Relaxed structures from a DFT study of a vacancy of O next to a vacancy of O in BeO (P63mc)

They can include metastable forms, forms that only their symmetry keeps from distorting, and reference structures, such as a clean host or a free molecule. Many lattices were held, and may come from another functional. Learned potentials proposed many of the starting structures, and made any amorphous part.

A supercell with the defect (112 Be and 110 O atoms), relaxed in r2SCAN:
222
Lattice="-1.3454 -11.6513 4.3706 -9.4176 -6.9908 -4.3706 9.4176 2.3303 -8.7411" pbc="T T T"
O 0.001 -7.767 -11.46
O -1.345 -5.438 -11.461
O 1.347 -5.437 -11.46
O 2.71 -3.112 -11.449
Be 0.002 -6.214 -10.926
Be 1.356 -3.887 -10.923
O -1.345 -13.205 -9.275
O 0.001 -10.875 -9.275
O -1.344 -8.544 -9.276
O 1.348 -8.542 -9.275
O -2.69 -6.214 -9.276
O 0.003 -6.212 -9.275
O 2.697 -6.204 -9.276
O 1.358 -3.883 -9.276
O 5.379 -1.554 -9.282
Be 4.039 -5.408 -8.755
Be 2.717 -3.12 -8.755
Be 5.339 -3.132 -8.814
Be -1.342 -14.759 -8.74
Be 0.001 -12.429 -8.739
Be -1.347 -10.098 -8.744
Be 1.347 -10.098 -8.74
Be -2.692 -7.769 -8.744
Be 0.001 -7.767 -8.741
Be 2.695 -7.765 -8.74
Be -4.035 -5.438 -8.743
Be -1.344 -5.438 -8.741
Be 1.351 -5.434 -8.74
Be 0.005 -3.105 -8.74
Be 4.037 -0.781 -8.743
Be 6.727 -0.782 -8.742
Be 8.072 1.552 -8.741
O -1.338 -14.76 -7.089
O -2.689 -12.428 -7.092
O 0.005 -12.432 -7.088
O 2.696 -12.44 -7.089
O -4.037 -10.098 -7.093
O -1.345 -10.099 -7.091
O 1.347 -10.101 -7.09
O 4.036 -10.101 -7.089
O -5.381 -7.767 -7.091
O -2.692 -7.767 -7.09
O 0 -7.769 -7.09
O 2.691 -7.767 -7.091
O 5.382 -7.768 -7.09
O -4.036 -5.438 -7.091
O -1.347 -5.438 -7.088
O 1.344 -5.438 -7.09
O 4.036 -5.436 -7.103
O 6.728 -5.439 -7.093
O 0 -3.107 -7.091
O 2.692 -3.108 -7.103
O 5.376 -3.11 -7.118
O 8.072 -3.107 -7.092
O 4.036 -0.776 -7.093
O 6.727 -0.778 -7.093
Be -2.687 -15.535 -6.556
Be -4.036 -13.204 -6.557
Be -1.343 -13.206 -6.556
Be 1.354 -13.212 -6.552
Be -5.382 -10.874 -6.557
Be -2.691 -10.875 -6.557
Be 0.001 -10.877 -6.556
Be 2.694 -10.88 -6.554
Be -4.037 -8.545 -6.556
Be -1.346 -8.545 -6.555
Be 1.346 -8.546 -6.556
Be 4.036 -8.545 -6.555
Be -5.379 -6.213 -6.556
Be -2.693 -6.214 -6.556
Be -0.001 -6.215 -6.554
Be 2.69 -6.213 -6.56
Be 5.382 -6.213 -6.561
Be -1.345 -3.884 -6.554
Be 1.346 -3.884 -6.559
Be 4.04 -3.882 -6.581
Be 6.721 -3.882 -6.569
Be 2.692 -1.553 -6.561
Be 5.38 -1.561 -6.57
Be 8.072 -1.554 -6.557
Be 6.727 0.775 -6.557
O -5.381 -15.535 -4.905
O -2.687 -15.535 -4.904
O -6.727 -13.204 -4.905
O -4.036 -13.205 -4.905
O -1.344 -13.205 -4.905
O 1.35 -13.212 -4.904
O -5.381 -10.874 -4.905
O -2.692 -10.874 -4.905
O 0 -10.876 -4.905
O 2.69 -10.877 -4.905
O 5.381 -10.877 -4.905
O -6.723 -8.541 -4.902
O -4.038 -8.543 -4.903
O -1.349 -8.543 -4.904
O 1.344 -8.544 -4.905
O 4.036 -8.545 -4.905
O 6.729 -8.545 -4.904
O -5.374 -6.21 -4.895
O -2.698 -6.211 -4.897
O -0.005 -6.213 -4.903
O 2.69 -6.213 -4.908
O 5.38 -6.214 -4.909
O -1.346 -3.884 -4.904
O 1.345 -3.883 -4.908
O 4.036 -3.884 -4.915
O 6.725 -3.883 -4.912
O 2.69 -1.554 -4.909
O 5.382 -1.556 -4.912
Be -6.727 -14.758 -4.37
Be -4.035 -14.758 -4.371
Be -5.382 -12.427 -4.37
Be -2.691 -12.428 -4.37
Be 0.001 -12.431 -4.369
Be -6.725 -10.095 -4.369
Be -4.037 -10.096 -4.369
Be -1.346 -10.097 -4.37
Be 1.345 -10.099 -4.37
Be 4.036 -10.1 -4.37
Be -8.07 -7.767 -4.369
Be -5.377 -7.761 -4.364
Be -2.695 -7.765 -4.366
Be -0.002 -7.767 -4.37
Be 2.691 -7.767 -4.371
Be 5.382 -7.767 -4.372
Be -6.719 -5.438 -4.363
Be -4.036 -5.438 -4.352
Be -1.351 -5.436 -4.365
Be 1.343 -5.437 -4.372
Be 4.036 -5.435 -4.376
Be 6.726 -5.436 -4.374
Be -2.692 -3.113 -4.364
Be 0 -3.107 -4.37
Be 2.693 -3.108 -4.375
Be 5.38 -3.108 -4.377
Be 1.346 -0.777 -4.371
Be 4.037 -0.778 -4.374
O -8.07 -17.089 -2.718
O -6.726 -14.759 -2.717
O -4.037 -14.759 -2.718
O -8.071 -12.427 -2.719
O -5.381 -12.427 -2.719
O -2.692 -12.427 -2.719
O 0 -12.427 -2.72
O -6.724 -10.091 -2.718
O -4.037 -10.092 -2.718
O -1.348 -10.094 -2.719
O 1.345 -10.097 -2.719
O 4.036 -10.098 -2.72
O -2.699 -7.757 -2.719
O -0.003 -7.767 -2.719
O 2.69 -7.767 -2.72
O 5.384 -7.767 -2.72
O -5.376 -7.749 -2.709
O -1.363 -5.439 -2.717
O 1.34 -5.437 -2.72
O 4.035 -5.437 -2.722
O -2.701 -3.122 -2.717
O -0.004 -3.109 -2.72
O 2.69 -3.107 -2.722
O 1.345 -0.778 -2.719
Be -8.072 -15.536 -2.183
Be -5.381 -15.538 -2.185
Be -9.418 -13.204 -2.185
Be -6.726 -13.205 -2.184
Be -4.037 -13.205 -2.183
Be -1.346 -13.204 -2.184
Be -8.07 -10.872 -2.185
Be -5.381 -10.871 -2.184
Be -2.692 -10.872 -2.184
Be -0.001 -10.873 -2.185
Be 2.691 -10.875 -2.186
Be -6.724 -8.534 -2.182
Be -4.038 -8.534 -2.181
Be -1.348 -8.538 -2.183
Be 1.344 -8.543 -2.185
Be 4.037 -8.544 -2.186
Be -5.34 -6.191 -2.159
Be -2.736 -6.198 -2.188
Be -0.009 -6.215 -2.183
Be 2.689 -6.213 -2.186
Be -4.045 -3.931 -2.188
Be -1.353 -3.888 -2.184
Be 1.344 -3.884 -2.186
Be -0.001 -1.556 -2.185
Be 2.692 -1.553 -2.185
O -9.412 -17.864 -0.53
O -8.071 -15.537 -0.531
O -5.382 -15.544 -0.525
O -6.726 -13.208 -0.532
O -4.037 -13.209 -0.532
O -1.346 -13.204 -0.534
O -5.381 -10.874 -0.533
O -2.693 -10.873 -0.533
O -0.001 -10.874 -0.534
O 2.691 -10.875 -0.535
O -4.04 -8.537 -0.533
O -1.347 -8.544 -0.534
O 1.345 -8.544 -0.534
O -2.692 -6.216 -0.54
O -0.002 -6.213 -0.534
O -1.345 -3.883 -0.534
O 1.347 -3.882 -0.534
O 0.002 -1.553 -0.534
Be -6.726 -14.763 0.005
Be -5.381 -12.43 0.002
Be -2.692 -12.429 0.002
Be -4.039 -10.096 0.002
Be -1.346 -10.097 0.001
Be 1.346 -10.098 0
Be -2.694 -7.765 -0.002
Be -0.001 -7.767 0.001
Be -1.35 -5.435 -0.001
Be 1.345 -5.436 0
Be 0.001 -3.107 0
O -2.694 -12.433 1.652
O -1.345 -10.1 1.652
O 0.001 -7.768 1.652
Be -4.041 -13.212 2.188
Be -2.691 -10.877 2.186
Be 0.001 -10.875 2.188
Be -1.345 -8.544 2.185
